Relaxed crystal structures

SiBO2N (Ima2), relaxed in r2SCAN:
{"group": "Ima2", "cell": {"a": 5.231, "b": 12.068, "c": 4.462}, "sites": [["Si", "4b", 0.25, 0.0716, 0.491], ["B", "4b", 0.25, 0.2006, -0.0111], ["N", "4b", 0.25, 0.1987, 0.3137], ["O", "4b", 0.25, 0.0995, 0.8483], ["O", "4a", 0, 0, 0.411]]}

Si3B3O9N (P-6c2), relaxed in r2SCAN:
{"group": "P-6c2", "cell": {"a": 7.063, "c": 8.319}, "sites": [["Si", "6k", 0.2395, 0.2499, 0.25], ["B", "6j", 0.5475, 0.4525, 0], ["N", "2e", "2/3", "1/3", 0], ["O", "6k", 0.2181, 0.0086, 0.25], ["O", "12l", 0.365, 0.385, 0.092]]}

Si3B3O9N (R32), relaxed in r2SCAN:
{"group": "R32", "cell": {"a": 12.108, "c": 7.823}, "sites": [["Si", "9d", 0.2537, 0, 0], ["B", "9d", 0.8791, 0, 0], ["N", "3a", 0, 0, 0], ["O", "18f", 0.2351, 0.1238, -0.0055], ["O", "9e", 0.3376, 0, 0.5]]}

Si4B3O11N (P-6), relaxed in r2SCAN:
{"group": "P-6", "cell": {"a": 5.035, "c": 10.663}, "sites": [["Si", "2h", "1/3", "2/3", 0.3487], ["Si", "2i", "2/3", "1/3", 0.349], ["B", "3j", 0.5046, 0.0102, 0], ["N", "1c", "1/3", "2/3", 0], ["O", "3j", 0.8235, 0.6458, 0], ["O", "6l", 0.4157, 0.0002, 0.2985], ["O", "1d", "1/3", "2/3", 0.5], ["O", "1f", "2/3", "1/3", 0.5]]}

Si2B3O7N (R32), relaxed in r2SCAN:
{"group": "R32", "cell": {"a": 6.825, "c": 11.01}, "sites": [["Si", "6c", 0, 0, 0.3538], ["B", "9d", 0.2136, 0, 0], ["N", "3a", 0, 0, 0], ["O", "18f", 0.4109, 0.1913, 0.0301], ["O", "3b", 0, 0, 0.5]]}

Si2B3O6N (R32), relaxed in r2SCAN:
{"group": "R32", "cell": {"a": 6.881, "c": 9.804}, "sites": [["Si", "6c", 0, 0, 0.3806], ["B", "9d", 0.2128, 0, 0], ["N", "3a", 0, 0, 0], ["O", "18f", 0.4128, 0.1954, 0.0124]]}

Si2O(BO3)2 (P321), relaxed in r2SCAN:
{"group": "P321", "cell": {"a": 4.714, "c": 7.498}, "sites": [["Si", "2c", 0, 0, 0.2146], ["B", "2d", "1/3", "2/3", 0.7143], ["O", "6g", 0.3547, 0.0741, 0.2846], ["O", "1a", 0, 0, 0]]}

Si2B3O6N (R32), relaxed in r2SCAN:
{"group": "R32", "cell": {"a": 6.713, "c": 22.301}, "sites": [["Si", "6c", 0, 0, 0.2601], ["Si", "6c", 0, 0, 0.3653], ["B", "18f", 0.2048, -0.021, 0.0806], ["N", "6c", 0, 0, 0.0845], ["O", "18f", 0.4134, 0.152, 0.0992], ["O", "18f", 0.1862, 0.7825, 0.0563]]}

SiBO3 (R3), relaxed in r2SCAN:
{"group": "R3", "cell": {"a": 4.737, "c": 20.34}, "sites": [["Si", "3a", 0, 0, 0.0582], ["Si", "3a", 0, 0, 0.9428], ["B", "3a", 0, 0, 0.7525], ["B", "3a", 0, 0, 0.5809], ["O", "9b", 0.3551, 0.0768, 0.0852], ["O", "9b", 0.3545, 0.0778, 0.9151]]}
